Relaxed structures: Al0.375Ga0.625Sb/InAs0.9375Sb0.0625 on In0.9375Al0.0625As(001)

Each layer is strained to the substrate's lattice, and an alloy is one quasirandom cell.

Bulk Al0.375Ga0.625Sb, strained in its (001) plane (Al0.375Ga0.625Sb), relaxed in r2SCAN+rVV10:
{"group": "Pm", "cell": {"a": 8.57, "b": 8.57, "c": 12.394, "beta": 90.0}, "sites": [["Al", "1a", 0.9997, 0, 0.5635], ["Al", "1b", 0.5004, 0.5, 0.5629], ["Al", "1b", 0.9992, 0.5, 0.0618], ["Al", "1b", 0.9995, 0.5, 0.5632], ["Al", "2c", 0.2505, 0.2494, 0.312], ["Ga", "1a", 0.5007, 0, 0.5633], ["Ga", "1a", 0.5007, 0, 0.0618], ["Ga", "1a", 0.9993, 0, 0.0619], ["Ga", "1b", 0.5007, 0.5, 0.0615], ["Ga", "2c", 0.2507, 0.2494, 0.8133], ["Ga", "2c", 0.7493, 0.2494, 0.3116], ["Ga", "2c", 0.7494, 0.2494, 0.8132], ["Sb", "1a", 0.2501, 0, 0.9381], ["Sb", "1a", 0.2512, 0, 0.4386], ["Sb", "1a", 0.7489, 0, 0.4371], ["Sb", "1a", 0.75, 0, 0.9375], ["Sb", "1b", 0.25, 0.5, 0.4375], ["Sb", "1b", 0.2512, 0.5, 0.937], ["Sb", "1b", 0.7488, 0.5, 0.9364], ["Sb", "1b", 0.75, 0.5, 0.4361], ["Sb", "2c", 0.5003, 0.2489, 0.6884], ["Sb", "2c", 0.5009, 0.25, 0.186], ["Sb", "2c", 0.999, 0.2488, 0.1871], ["Sb", "2c", 0.9997, 0.25, 0.6894]]}

Bulk InAs0.9375Sb0.0625, strained in its (001) plane (InAs0.9375Sb0.0625), relaxed in r2SCAN+rVV10:
{"group": "P-4m2", "cell": {"a": 8.57, "c": 12.351}, "sites": [["As", "1a", 0, 0, 0], ["As", "1b", 0.5, 0.5, 0], ["As", "1c", 0.5, 0.5, 0.5], ["As", "2g", 0, 0.5, 0], ["As", "2g", 0, 0.5, 0.5], ["As", "8l", 0.2516, 0.2524, 0.2478], ["In", "4j", 0, 0.25, 0.1247], ["In", "4j", 0, 0.2601, 0.6317], ["In", "4k", 0.2503, 0.5, 0.3752], ["In", "4k", 0.2515, 0.5, 0.877], ["Sb", "1d", 0, 0, 0.5]]}

A superlattice of the two layers (9 Al, 23 As, 15 Ga, 24 In and 25 Sb atoms), relaxed in r2SCAN:
96
Lattice="8.5701 0 0 0 8.5701 0 0 0 37.1129" pbc="T T T"
Ga 0 4.3 0.791
Ga 4.285 4.292 0.766
Al 0 8.551 0.765
Ga 4.285 8.563 0.774
Sb 2.149 4.293 2.318
Sb 6.421 4.293 2.318
Sb 2.148 8.558 2.321
Sb 6.423 8.558 2.321
Al 2.149 2.141 3.869
Al 6.421 2.141 3.869
Ga 2.152 6.423 3.868
Ga 6.418 6.423 3.868
Sb 0 2.14 5.422
Sb 4.285 2.15 5.438
Sb 0 6.428 5.406
Sb 4.285 6.421 5.426
Al 0 4.288 6.975
Ga 4.285 4.29 6.982
Al 0 8.565 6.982
Al 4.285 8.569 6.99
Sb 2.151 4.287 8.531
Sb 6.419 4.287 8.531
Sb 2.141 8.568 8.548
Sb 6.429 8.568 8.548
Ga 2.148 2.15 10.085
Ga 6.423 2.15 10.085
Ga 2.148 6.42 10.084
Ga 6.422 6.42 10.084
Sb 4.285 2.143 11.633
Sb 0 2.152 11.623
Sb 0 6.417 11.614
Sb 4.285 6.427 11.628
Ga 0 4.291 13.169
Ga 4.285 4.289 13.171
Al 0 8.563 13.17
Ga 4.285 8.566 13.172
Sb 2.143 4.288 14.716
Sb 6.427 4.288 14.716
Sb 2.15 8.564 14.724
Sb 6.42 8.564 14.724
Al 2.146 2.143 16.282
Al 6.425 2.143 16.283
Ga 2.155 6.423 16.272
Ga 6.415 6.423 16.272
Sb 0 2.143 17.821
Sb 4.285 2.147 17.824
Sb 0 6.428 17.791
Sb 4.285 6.425 17.813
In 0 4.297 19.577
In 4.285 4.292 19.59
In 0 8.559 19.577
In 4.285 8.565 19.584
As 2.141 4.293 21.117
As 6.429 4.293 21.116
As 2.142 8.564 21.114
As 6.428 8.564 21.114
In 2.151 2.143 22.642
In 6.419 2.143 22.642
In 2.144 6.429 22.663
In 6.426 6.429 22.663
As 0 2.144 24.15
As 4.285 2.144 24.189
As 0 6.429 24.196
As 4.285 6.429 24.201
In 0 0.025 25.701
In 4.285 0.004 25.735
In 0 4.263 25.701
In 4.285 4.284 25.734
As 2.126 0.025 27.25
As 6.445 0.025 27.25
As 2.126 4.262 27.25
As 6.445 4.262 27.25
In 2.055 6.429 28.739
In 6.515 6.429 28.739
In 2.14 2.144 28.83
In 6.431 2.144 28.83
As 0 2.143 30.368
As 4.285 2.143 30.371
As 0 6.429 30.368
Sb 4.285 6.429 30.373
In 0 0.005 31.91
In 0 4.282 31.91
In 4.285 0.091 32.004
In 4.285 4.195 32.003
As 2.117 0.021 33.49
As 6.453 0.021 33.49
As 2.118 4.265 33.489
As 6.452 4.265 33.489
In 2.117 2.144 35.044
In 6.453 2.144 35.044
In 2.142 6.426 34.999
In 6.428 6.426 34.999
As 4.285 6.429 36.545
As 0 2.144 36.614
As 4.285 2.141 36.561
As 0 6.423 36.554
